Relaxed surfaces of Pd7Te3 (C2/m)

Miller indices refer to the conventional cell with roughly a = 15.5 Å, b = 4.4 Å, c = 5.7 Å, beta = 109.0°. A slab's termination, or an adsorbate's site, needn't be the most stable one. Unless it was free, the lattice is the bulk crystal's, which may come from another functional.

A (001) slab with Pd3Te3 beyond the crystal's formula (38 Pd and 18 Te atoms), relaxed in r2SCAN:
56
Lattice="4.3712 0 0 0 15.4134 0 0 0 28.534" pbc="T T F"
Te 2.186 4.364 7.189
Pd 0 9.072 7.461
Te 0 11.727 7.571
Pd 0 6.121 7.81
Te 2.186 7.765 8.022
Pd 0 3.342 8.35
Te 0 0.691 8.358
Pd 2.186 13.078 8.456
Pd 2.186 10.301 8.627
Pd 2.186 5.655 9.597
Pd 2.186 0.218 9.665
Pd 2.186 2.92 10.048
Pd 0 13.912 10.004
Pd 0 8.119 10.144
Pd 0 10.998 10.167
Te 0 4.087 11.008
Te 2.186 12.313 11.009
Pd 0 1.349 11.082
Pd 2.186 9.683 11.593
Te 2.186 7.052 11.936
Te 0 14.57 12.705
Pd 2.186 3.469 12.874
Pd 2.186 0.686 13.011
Pd 0 8.247 12.981
Pd 0 11.241 12.966
Pd 0 5.407 13.392
Pd 2.186 13.242 13.706
Te 0 2.789 14.267
Te 2.186 10.496 14.267
Pd 2.186 7.751 14.828
Pd 0 0.172 15.142
Pd 2.186 4.893 15.523
Pd 0 9.751 15.568
Pd 0 12.745 15.553
Pd 2.186 2.11 15.66
Te 0 6.422 15.829
Te 2.186 13.94 16.598
Pd 2.186 11.309 16.941
Te 0 1.492 17.526
Pd 0 4.23 17.452
Te 2.186 8.679 17.526
Pd 0 9.994 18.367
Pd 0 12.873 18.39
Pd 2.186 2.659 18.486
Pd 0 7.08 18.53
Pd 2.186 5.361 18.869
Pd 2.186 15.337 18.937
Pd 2.186 10.691 19.907
Pd 2.186 7.914 20.078
Pd 0 2.236 20.184
Te 0 4.888 20.176
Te 2.186 13.227 20.512
Pd 0 14.871 20.724
Te 0 9.265 20.963
Pd 0 11.92 21.073
Te 2.186 1.214 21.345

A (001) slab with PdTe3 beyond the crystal's formula (36 Pd and 18 Te atoms), relaxed in r2SCAN:
54
Lattice="4.3712 0 0 0 15.4134 0 0 0 28.534" pbc="T T F"
Te 2.186 4.669 7.247
Te 0 12.127 7.59
Pd 0 9.376 7.696
Pd 0 6.39 7.899
Te 2.186 8.102 8.305
Pd 0 3.585 8.351
Pd 2.186 10.93 8.398
Te 0 0.95 8.781
Pd 2.186 5.836 9.694
Pd 0 13.8 9.755
Pd 2.186 0.258 10.032
Pd 2.186 3.075 10.048
Pd 0 10.971 10.153
Pd 0 8.159 10.286
Te 2.186 12.378 10.798
Te 0 4.34 11.024
Pd 0 1.654 11.399
Pd 2.186 9.747 11.564
Te 2.186 7.145 12.079
Te 0 14.52 12.562
Pd 2.186 3.421 12.898
Pd 0 11.153 12.93
Pd 2.186 0.588 12.996
Pd 0 8.253 13.128
Pd 0 5.432 13.511
Pd 2.186 13.125 13.524
Te 0 2.789 14.267
Te 2.186 10.496 14.267
Pd 0 0.147 15.023
Pd 2.186 7.867 15.01
Pd 0 12.739 15.406
Pd 2.186 4.99 15.538
Pd 2.186 2.158 15.636
Pd 0 9.839 15.604
Te 0 6.472 15.972
Te 2.186 13.847 16.455
Pd 2.186 11.245 16.97
Pd 0 3.925 17.135
Te 0 1.239 17.51
Te 2.186 8.614 17.736
Pd 0 12.833 18.248
Pd 0 10.021 18.381
Pd 2.186 2.504 18.486
Pd 2.186 5.321 18.502
Pd 0 7.192 18.779
Pd 2.186 15.156 18.84
Te 0 4.628 19.753
Pd 2.186 10.062 20.136
Pd 0 1.994 20.183
Te 2.186 12.89 20.229
Pd 0 14.602 20.635
Pd 0 11.616 20.838
Te 0 8.865 20.944
Te 2.186 0.91 21.287

A (001) slab with Pd4Te3 beyond the crystal's formula (18 Pd and 9 Te atoms), relaxed in r2SCAN:
27
Lattice="4.3712 0 0 2.1856 7.7067 0 0 0 28.534" pbc="T T F"
Te 2.186 4.514 7.473
Pd 4.371 5.987 8.161
Pd 4.371 3.235 8.376
Te 4.371 0.598 8.504
Pd 2.186 5.983 9.859
Pd 2.186 0.463 9.989
Pd 2.186 3.187 10.055
Te 4.371 4.424 10.955
Pd 4.371 1.726 11.344
Te 2.186 6.938 12.398
Pd 2.186 3.427 12.885
Pd 2.186 0.606 12.999
Pd 4.371 5.457 13.537
Te 4.371 2.789 14.267
Pd 4.371 0.121 14.997
Pd 2.186 4.973 15.535
Pd 2.186 2.152 15.649
Te 4.371 6.347 16.136
Pd 4.371 3.853 17.19
Te 4.371 1.154 17.579
Pd 2.186 2.392 18.479
Pd 2.186 5.116 18.546
Pd 4.371 7.302 18.675
Te 4.371 4.981 20.03
Pd 4.371 2.344 20.158
Pd 2.186 7.298 20.373
Te 2.186 1.065 21.061

A (001) slab with Pd6Te6 beyond the crystal's formula (34 Pd and 18 Te atoms), relaxed in r2SCAN:
52
Lattice="4.3712 0 0 0 15.4134 0 0 0 28.534" pbc="T T F"
Te 2.186 4.728 7.325
Te 0 12.093 7.708
Pd 0 6.349 8.048
Pd 0 3.538 8.365
Te 2.186 8.177 8.424
Pd 2.186 10.863 8.506
Te 0 0.904 8.712
Pd 2.186 5.866 9.787
Pd 0 13.809 9.781
Pd 2.186 0.311 10.011
Pd 2.186 3.1 10.05
Pd 0 8.328 10.063
Pd 0 11.007 10.19
Te 2.186 12.342 10.882
Te 0 4.363 11.008
Pd 0 1.68 11.334
Pd 2.186 9.658 11.513
Te 2.186 7.061 12.225
Te 0 14.603 12.485
Pd 2.186 3.483 12.912
Pd 2.186 0.644 12.985
Pd 0 8.331 12.992
Pd 0 11.199 12.954
Pd 0 5.498 13.508
Pd 2.186 13.184 13.56
Te 0 2.789 14.267
Te 2.186 10.496 14.267
Pd 0 0.08 15.026
Pd 2.186 7.808 14.974
Pd 2.186 4.935 15.549
Pd 0 12.661 15.542
Pd 2.186 2.095 15.622
Pd 0 9.793 15.58
Te 0 6.389 16.049
Te 2.186 13.931 16.309
Pd 2.186 11.334 17.021
Pd 0 3.898 17.2
Te 0 1.216 17.526
Te 2.186 8.65 17.652
Pd 0 9.985 18.344
Pd 2.186 2.479 18.484
Pd 2.186 5.268 18.524
Pd 0 12.664 18.471
Pd 2.186 15.126 18.747
Pd 0 7.183 18.754
Te 0 4.675 19.822
Pd 2.186 10.129 20.028
Te 2.186 12.815 20.11
Pd 0 2.04 20.169
Pd 0 14.643 20.486
Te 0 8.9 20.826
Te 2.186 0.85 21.209

A (001) slab with Pd5Te4 beyond the crystal's formula (19 Pd and 10 Te atoms), relaxed in r2SCAN:
29
Lattice="4.3712 0 0 2.1856 7.7067 0 0 0 30.2395" pbc="T T F"
Te 4.371 0.194 7.673
Pd 2.186 1.86 8.421
Te 4.371 3.438 8.406
Pd 4.371 6.701 8.944
Pd 4.371 1.266 10.194
Te 2.186 6.244 10.687
Pd 4.371 4.571 10.784
Pd 2.186 2.756 11.21
Pd 4.371 7.573 11.634
Te 4.371 2.691 12.669
Pd 2.186 4.981 13.06
Pd 4.371 0.13 13.308
Pd 2.186 1.977 14.223
Te 4.371 6.345 14.236
Pd 4.371 3.719 15.12
Te 4.371 1.093 16.003
Pd 2.186 5.461 16.016
Pd 4.371 7.308 16.932
Pd 2.186 2.457 17.179
Te 4.371 4.747 17.57
Pd 2.186 7.571 18.606
Pd 2.186 4.682 19.029
Pd 4.371 2.867 19.456
Te 2.186 1.194 19.553
Pd 4.371 6.172 20.046
Pd 4.371 0.737 21.295
Te 4.371 4.001 21.833
Pd 2.186 5.578 21.819
Te 4.371 7.244 22.567

A (001) slab with Pd6Te3 beyond the crystal's formula (20 Pd and 9 Te atoms), relaxed in r2SCAN:
29
Lattice="4.3712 0 0 2.1856 7.7067 0 0 0 28.534" pbc="T T F"
Te 2.186 4.667 7.25
Pd 2.186 1.929 7.795
Pd 4.371 6.519 7.901
Te 4.371 0.585 8.348
Pd 4.371 3.61 8.36
Pd 2.186 5.944 9.643
Pd 2.186 0.48 10.223
Pd 2.186 3.246 10.223
Te 4.371 4.525 10.979
Pd 4.371 1.892 11.535
Te 2.186 7.038 12.259
Pd 2.186 3.453 12.963
Pd 2.186 0.58 13.078
Pd 4.371 5.475 13.574
Te 4.371 2.789 14.267
Pd 4.371 0.103 14.96
Pd 2.186 4.999 15.456
Pd 2.186 2.126 15.571
Te 4.371 6.248 16.275
Pd 4.371 3.687 16.999
Te 4.371 1.053 17.555
Pd 2.186 2.333 18.311
Pd 2.186 5.099 18.311
Pd 4.371 7.341 18.891
Pd 4.371 1.969 20.175
Te 4.371 4.994 20.186
Pd 2.186 6.767 20.633
Pd 2.186 3.65 20.739
Te 2.186 0.912 21.284

A (001) slab with Pd2Te3 beyond the crystal's formula (16 Pd and 9 Te atoms), relaxed in r2SCAN:
25
Lattice="4.3712 0 0 2.1856 7.7067 0 0 0 28.534" pbc="T T F"
Te 2.184 4.55 7.544
Pd 4.369 3.383 8.337
Te 4.368 0.759 8.823
Pd 2.183 5.976 9.771
Pd 2.183 3.171 10.029
Pd 2.183 0.39 10.206
Te 4.369 4.453 10.896
Pd 4.369 1.797 11.458
Te 2.186 6.897 12.385
Pd 2.185 3.357 12.871
Pd 2.186 0.532 13.11
Pd 4.371 5.413 13.514
Te 4.371 2.789 14.267
Pd 4.371 0.166 15.02
Pd 2.186 5.047 15.425
Pd 2.186 2.221 15.664
Te 4.371 6.388 16.149
Pd 4.373 3.782 17.076
Te 4.374 1.126 17.638
Pd 2.188 5.189 18.328
Pd 2.188 2.408 18.505
Pd 4.374 7.309 18.763
Te 4.374 4.82 19.711
Pd 4.373 2.196 20.197
Te 2.187 1.028 20.99

A (001) slab with Pd2Te3 beyond the crystal's formula (16 Pd and 9 Te atoms), relaxed in r2SCAN:
25
Lattice="4.3712 0 0 2.1856 7.7067 0 0 0 28.534" pbc="T T F"
Te 2.186 4.279 7.553
Pd 4.371 5.464 8.344
Te 4.371 0.91 9.006
Pd 2.186 6.032 9.83
Pd 2.186 3.075 9.938
Pd 2.186 0.151 10.211
Te 4.371 4.396 10.839
Pd 4.371 1.769 11.535
Te 2.186 6.844 12.47
Pd 2.186 3.377 12.826
Pd 2.186 0.533 13.107
Pd 4.371 5.393 13.487
Te 4.371 2.789 14.267
Pd 4.371 0.186 15.047
Pd 2.186 5.046 15.427
Pd 2.186 2.201 15.708
Te 4.371 6.442 16.064
Pd 4.371 3.81 16.999
Te 4.371 1.183 17.695
Pd 2.186 5.427 18.323
Pd 2.186 2.504 18.596
Pd 4.371 7.253 18.704
Te 4.371 4.669 19.528
Pd 4.371 0.115 20.19
Te 2.186 1.299 20.981

A (001) slab with Pd5Te3 beyond the crystal's formula (40 Pd and 18 Te atoms), relaxed in r2SCAN:
58
Lattice="4.3712 0 0 0 15.4134 0 0 0 30.2395" pbc="T T F"
Pd 0 14.802 7.591
Te 2.186 3.913 8.067
Te 0 12.192 8.151
Pd 2.186 1.088 8.505
Te 2.186 8.28 8.941
Pd 0 2.772 9.023
Pd 0 5.44 9.014
Pd 2.186 13.659 9.014
Pd 2.186 10.923 9.228
Te 0 0.362 9.902
Pd 0 7.89 10.269
Pd 2.186 6.134 10.633
Pd 0 13.269 10.726
Pd 2.186 3.206 10.806
Pd 0 10.516 10.945
Pd 2.186 0.294 11.389
Te 0 4.496 11.565
Pd 2.186 8.931 11.71
Te 2.186 11.728 11.884
Pd 0 1.865 12.407
Te 2.186 6.818 13.314
Te 0 14.595 13.289
Pd 2.186 3.324 13.673
Pd 0 8.373 13.657
Pd 0 11.18 13.737
Pd 2.186 0.482 14.191
Pd 0 5.424 14.179
Pd 2.186 13.068 14.499
Te 0 2.789 15.12
Te 2.186 10.496 15.12
Pd 2.186 7.924 15.74
Pd 2.186 5.097 16.048
Pd 0 0.154 16.061
Pd 0 9.812 16.502
Pd 2.186 2.255 16.567
Pd 0 12.619 16.583
Te 2.186 14.174 16.926
Te 0 6.397 16.95
Pd 0 3.714 17.833
Te 2.186 9.264 18.356
Pd 2.186 12.061 18.529
Te 0 1.082 18.674
Pd 2.186 5.285 18.85
Pd 0 10.476 19.294
Pd 2.186 2.373 19.434
Pd 0 7.723 19.513
Pd 2.186 14.858 19.607
Pd 0 13.102 19.971
Te 0 5.217 20.337
Pd 2.186 10.069 21.012
Pd 0 0.139 21.226
Pd 0 2.806 21.216
Pd 2.186 7.333 21.226
Te 2.186 12.712 21.299
Pd 2.186 4.491 21.735
Te 0 8.801 22.088
Te 2.186 1.666 22.172
Pd 0 6.19 22.649

A (311) slab (35 Pd and 15 Te atoms), relaxed in r2SCAN with the first 18 atoms held:
50
Lattice="7.132 0 0 2.0092 9.917 0 0 0 26.4319" pbc="T T F"
Pd 5.557 0.528 11.032
Pd 0.556 2.574 11.41
Pd 3.242 3.736 11.555
Te 4.95 6.002 11.691
Pd 2.855 0.811 12.208
Te 2.661 9.271 12.299
Pd 7.589 7.815 12.39
Te 5.494 2.624 12.907
Pd 7.202 4.89 13.042
Pd 2.756 6.052 13.188
Pd 4.887 8.098 13.566
Pd 5.009 0.227 13.944
Pd 0.563 1.388 14.089
Te 2.271 3.655 14.224
Pd 2.185 8.381 14.741
Te 7.114 6.924 14.832
Pd 4.91 5.468 14.924
Te 2.815 0.276 15.441
Te 3.299 6.007 6.681
Te 6.957 3.808 7.157
Pd 5.682 6.09 7.6
Pd 4.31 3.716 7.804
Pd 8.296 6.07 8.116
Pd 3.988 8.154 8.283
Te 6.678 8.381 8.264
Pd 6.325 1.929 8.841
Pd 1.711 3.423 9.007
Pd 3.568 5.762 9.516
Te 3.688 1.808 9.579
Pd 1.43 0.501 9.759
Pd 1.688 8.256 9.825
Pd 6.288 4.517 9.909
Pd 5.521 8.472 10.651
Te 1.33 5.686 10.823
Pd 4.486 2.705 15.534
Pd 7.138 3.782 15.634
Pd 2.034 5.809 15.948
Pd 4.262 7.632 16.456
Te 6.675 1.057 16.724
Pd 1.953 2.257 16.993
Pd 7.934 8.429 17.208
Pd 6.451 5.971 17.335
Pd 4.014 4.867 17.501
Pd 4.192 0.71 17.778
Pd 6.024 3.155 18.098
Pd 3.404 9.568 18.117
Pd 1.331 4.487 18.34
Te 2.556 6.894 18.423
Te 5.751 8.157 18.731
Te 3.505 2.913 19.106

A (31-2) slab (35 Pd and 15 Te atoms), relaxed in r2SCAN with the first 18 atoms held:
50
Lattice="8.2016 0 0 3.7471 9.3991 0 0 0 24.922" pbc="T T F"
Pd 4.087 6.494 10.589
Pd 3.614 3.514 10.746
Te 9.485 8.184 10.739
Pd 5.682 1.439 10.808
Pd 1.354 2.074 11.79
Pd 3.423 0 11.851
Te 9.501 4.729 11.859
Pd 6.697 6.419 12.009
Pd 7.037 3.514 12.461
Te 4.81 8.213 12.461
Pd 7.376 0.608 12.913
Te 4.573 2.298 13.063
Pd 4.517 4.953 13.133
Pd 10.651 7.027 13.071
Pd 8.391 5.588 14.114
Pd 2.258 3.514 14.176
Te 8.336 8.243 14.183
Pd 1.785 0.534 14.334
Te 6.934 2.114 7.02
Te 3.861 5.169 7.055
Te 7.953 7.016 7.294
Pd 6.56 4.689 7.7
Pd 0.539 0.278 7.82
Pd 5.199 7.116 8.091
Pd 4.544 2.759 8.168
Pd 5.9 0.164 8.382
Pd 10.573 6.958 8.4
Pd 2 4.109 8.535
Te 2.333 1.562 9.197
Pd 7.15 8.567 9.273
Pd 7.89 2.631 9.452
Pd 8.35 5.844 9.662
Te 5.978 4.584 10.25
Pd 11.887 9.298 10.361
Pd 5.934 7.128 14.561
Te 8.095 2.444 14.672
Pd 5.723 1.183 15.26
Pd 6.184 4.396 15.47
Pd 10.67 7.859 15.649
Te 3.539 5.465 15.725
Pd 3.872 2.919 16.387
Pd 3.5 0.069 16.522
Pd 8.174 6.864 16.54
Pd 9.53 4.268 16.754
Pd 4.42 9.311 16.831
Pd 5.333 6.749 17.102
Pd 7.514 2.339 17.222
Te 6.12 0.011 17.628
Te 2.011 1.859 17.867
Te 7.14 4.913 17.902

A (001) slab (56 Pd and 24 Te atoms), relaxed in r2SCAN with the first 22 atoms held:
80
Lattice="8.0106 0 0 -2.3852 8.4106 0 0 0 35.5594" pbc="T T F"
Pd 3.578 1.015 15.12
Pd 2.385 5.22 15.12
Te 0.999 0.283 15.973
Te -0.193 4.489 15.973
Pd 4.443 3.532 16.415
Pd 3.251 7.737 16.415
Pd 1.703 2.755 16.645
Pd 0.511 6.96 16.645
Pd 6.968 1.976 16.992
Pd 5.776 6.181 16.992
Te 4.472 1.268 17.78
Te 3.28 5.474 17.78
Pd 1.977 0.561 18.568
Pd 0.784 4.766 18.568
Pd 6.049 3.987 18.914
Pd 4.856 8.193 18.914
Pd 3.309 3.21 19.144
Pd 2.117 7.416 19.144
Te -0.065 2.253 19.587
Te -1.257 6.459 19.587
Pd 5.367 1.522 20.44
Pd 4.174 5.727 20.44
Te 6.521 1.204 7.085
Te 1.966 6.017 7.699
Te 2.644 1.558 8.398
Pd 5.2 7.712 8.602
Pd 2.482 8.363 8.689
Pd 0.048 2.341 8.77
Pd 5.175 2.695 8.778
Pd -0.053 7.356 8.76
Te 6.26 5.131 8.883
Pd 3.596 5.492 9.649
Pd 0.809 4.799 9.726
Pd 1.117 0.653 10.597
Pd 2.877 2.932 10.618
Pd 5.379 1.357 11.239
Pd 5.366 4.163 11.19
Pd 1.727 7.112 11.176
Te 4.479 7.585 11.158
Pd -1.024 6.386 11.25
Pd -0.208 2.853 11.489
Te 1.625 4.645 12.366
Te 2.931 0.842 12.47
Pd -1.872 8.084 13.311
Pd -0.974 4.686 13.404
Pd 3.968 3.409 13.462
Pd 3.28 7.862 13.611
Te 6.326 2.069 13.666
Pd 0.644 6.917 13.768
Pd 1.142 2.416 13.929
Te 4.864 5.872 14.421
Te 2.888 0.87 21.138
Pd 6.61 4.326 21.63
Pd 4.723 8.236 21.791
Te 1.427 4.673 21.893
Pd 2.087 7.29 21.949
Pd 3.785 3.334 22.097
Pd 0.716 2.056 22.155
Pd -0.771 7.069 22.248
Te 4.822 5.9 23.089
Te 6.127 2.097 23.194
Pd -0.05 3.889 24.071
Pd 0.766 0.356 24.309
Pd 2.374 5.385 24.321
Pd 2.386 2.579 24.37
Te 0.889 7.567 24.401
Pd 3.64 8.041 24.384
Pd 4.875 3.81 24.941
Pd -1.375 6.089 24.962
Pd 6.943 1.943 25.834
Pd 4.156 1.25 25.91
Te 1.492 1.611 26.676
Pd 2.578 4.047 26.781
Pd -0.307 4.401 26.79
Pd 5.42 7.797 26.799
Pd 2.885 6.79 26.87
Pd 0.167 7.441 26.958
Te 5.108 5.184 27.161
Te 5.787 0.725 27.861
Te 1.231 5.538 28.474

A (20-1) slab (56 Pd and 24 Te atoms), relaxed in r2SCAN with the first 26 atoms held:
80
Lattice="8.2016 0 0 -2.3297 8.4262 0 0 0 35.0254" pbc="T T F"
Pd 5.306 1.467 14.685
Pd 4.141 5.68 14.685
Pd 2.787 3.038 14.92
Pd 1.622 7.251 14.92
Pd 1.432 0.396 15.154
Pd 0.268 4.609 15.154
Te 5.251 3.719 16.093
Te 4.086 7.932 16.093
Pd 7.566 2.092 16.35
Pd 6.401 6.305 16.35
Pd 3.612 0.999 16.9
Pd 2.447 5.212 16.9
Te 1.725 2.744 17.513
Te 0.56 6.957 17.513
Pd 1.002 0.277 18.125
Pd -0.163 4.49 18.125
Pd 4.085 3.397 18.676
Pd 2.92 7.61 18.676
Te 6.4 1.769 18.933
Te 5.235 5.982 18.933
Pd 3.181 0.88 19.872
Pd 2.017 5.093 19.872
Pd 0.662 2.451 20.106
Pd -0.503 6.664 20.106
Pd 6.344 4.022 20.34
Pd 5.18 8.235 20.34
Te 4.862 8.109 7.601
Te 0.807 7.199 7.725
Te 2.382 3.062 7.905
Pd 1.341 0.708 8.349
Pd 0.464 4.671 8.531
Pd 7.197 2.162 8.687
Pd 4.944 0.408 8.813
Pd 4.724 3.456 8.969
Pd 3.751 6.137 8.976
Pd -1.584 6.54 9.005
Pd 3.09 1.647 10.27
Te 6.747 4.265 10.328
Pd 1.244 6.786 10.304
Pd 2.388 4.273 10.419
Pd 4.832 8.295 10.471
Pd 0.34 2.403 11.11
Te -0.866 8.303 11.103
Pd 5.614 1.904 11.468
Pd 4.813 5.784 11.668
Te 2.806 7.67 12.226
Te 3.745 3.513 12.478
Pd 1.78 5.334 12.893
Pd 3.215 0.92 13.025
Pd 6.233 3.951 13.453
Pd 5.046 8.241 13.459
Te 0.302 2.376 13.736
Te -0.901 6.497 13.773
Te 3.185 3.205 21.253
Te 1.982 7.326 21.29
Pd 5.44 1.46 21.566
Pd 4.253 5.751 21.573
Pd 1.398 0.356 22.001
Pd 0.505 4.368 22.133
Te -1.461 6.188 22.547
Te -0.522 2.031 22.799
Pd 5.673 3.918 23.357
Pd 4.872 7.798 23.558
Te 3.15 1.399 23.922
Pd 1.944 7.299 23.916
Pd 5.654 1.407 24.554
Pd -0.104 5.428 24.606
Pd 1.041 2.916 24.722
Te 3.739 5.437 24.698
Pd -0.806 8.055 24.756
Pd 3.869 3.162 26.021
Pd 6.735 3.565 26.05
Pd 5.762 6.246 26.056
Pd 7.872 0.868 26.212
Pd 3.288 7.54 26.338
Pd 1.821 5.031 26.495
Pd 3.273 0.568 26.677
Te -0.098 6.639 27.12
Te 1.477 2.503 27.301
Te 5.624 1.593 27.424

A (310) slab (42 Pd and 18 Te atoms), relaxed in r2SCAN with the first 15 atoms held:
60
Lattice="5.6355 0 0 -2.543 9.7937 0 0 0 33.3154" pbc="T T F"
Pd 4.817 1.73 14.584
Te 0.629 8.72 14.999
Pd -2.156 8.796 15.067
Pd 0.163 5.953 15.448
Te 3.013 6.03 15.516
Pd 1.368 3.225 15.931
Pd 4.094 3.783 16.434
Te 0.275 1.014 16.881
Pd 3.092 1.014 16.881
Pd -0.452 8.039 17.328
Pd 2.274 8.597 17.831
Te 0.629 5.793 18.246
Pd 3.479 5.87 18.314
Pd 0.163 3.027 18.695
Te 3.013 3.103 18.763
Te 0.407 9.507 6.755
Pd 0.412 0.208 7.515
Pd -0.936 7.525 7.843
Te 2.938 5.405 7.948
Pd 1.943 7.936 8.219
Pd 2.619 1.721 8.382
Te 0.044 2.386 8.822
Pd -0.216 4.98 8.82
Pd 4.27 0.336 10.046
Pd 2.096 3.95 10.007
Pd -1.134 9.397 10.093
Te 0.43 7.177 10.195
Pd 3.39 6.691 10.34
Pd 0.478 2.002 11.442
Pd -1.033 4.449 11.425
Te 3.163 2.148 11.689
Pd 1.476 5.757 12.126
Pd 0.378 8.677 12.337
Te 3.175 9.071 12.324
Pd -1.637 6.677 13.103
Te 0.347 3.91 13.603
Pd 3.133 3.942 13.756
Pd 2.009 1.125 13.867
Pd 1.365 0.349 19.237
Pd 0.516 7.96 19.948
Pd 4.151 0.948 19.953
Te 3.343 7.858 20.156
Pd -0.521 5.311 20.571
Pd 2.193 4.772 20.661
Te 0.145 2.675 21.396
Te 0.474 9.541 22.108
Pd 0.233 0.025 22.185
Pd 3.384 6.662 22.391
Pd 3.868 3.935 22.614
Pd 0.648 6.935 22.588
Pd 1.198 4.132 23.256
Pd 2.146 1.382 24.123
Pd 4.975 1.978 24.142
Pd -1.215 8.34 24.335
Pd 1.654 8.937 24.468
Pd -0.69 5.52 24.595
Pd 2.284 6.175 24.826
Te 3.107 3.65 25.15
Te 0.384 0.41 25.862
Te 0.366 7.296 26.107

A (001) slab (42 Pd and 18 Te atoms), relaxed in r2SCAN with the first 26 atoms held:
60
Lattice="8.0106 0 0 -2.3852 8.4106 0 0 0 30.2395" pbc="T T F"
Te 4.368 1.239 11.607
Te 3.175 5.444 11.607
Pd 1.789 0.507 12.46
Pd 0.596 4.713 12.46
Te 6.028 3.981 13.313
Te 4.836 8.187 13.313
Pd 2.654 3.024 13.755
Pd 1.462 7.23 13.755
Pd -0.086 2.247 13.986
Pd -1.278 6.453 13.986
Pd 5.179 1.469 14.332
Pd 3.987 5.674 14.332
Te 2.683 0.761 15.12
Te 1.491 4.966 15.12
Pd 0.188 0.053 15.908
Pd -1.005 4.259 15.908
Pd 4.26 3.48 16.254
Pd 3.067 7.685 16.254
Pd 1.52 2.703 16.484
Pd 0.328 6.908 16.484
Te 6.157 1.746 16.927
Te 4.964 5.951 16.927
Pd 3.578 1.015 17.78
Pd 2.385 5.22 17.78
Te 0.999 0.283 18.632
Te -0.193 4.489 18.632
Pd 5.063 8.102 7.866
Te 3.301 3.269 8.03
Te 2.48 7.404 8.019
Pd -0.333 6.903 8.318
Pd 5.837 1.939 8.609
Pd 0.737 2.358 8.567
Te -0.996 4.392 8.698
Pd 3.294 0.859 9.063
Pd 1.604 5.061 9.07
Pd 4.385 5.541 9.137
Te 0.817 0.117 9.95
Pd 3.805 8.111 10.393
Pd 2.59 3.033 10.8
Pd 5.487 3.545 10.77
Pd -1.339 6.086 10.963
Pd 1.231 7.132 10.968
Pd -0.153 2.216 11.217
Pd 4.327 3.512 19.022
Pd 0.558 7.006 19.272
Pd 3.129 8.052 19.276
Pd 1.585 2.694 19.439
Pd 6.698 2.183 19.47
Pd 5.995 6.027 19.847
Te 3.357 5.61 20.29
Pd 7.8 0.186 21.102
Pd 2.57 0.667 21.17
Pd 0.881 4.869 21.177
Te 5.171 1.335 21.542
Pd 6.348 3.789 21.631
Pd 3.437 3.37 21.673
Pd 2.122 7.235 21.922
Te 0.873 2.458 22.209
Te -0.691 6.734 22.221
Pd 4.737 6.036 22.373
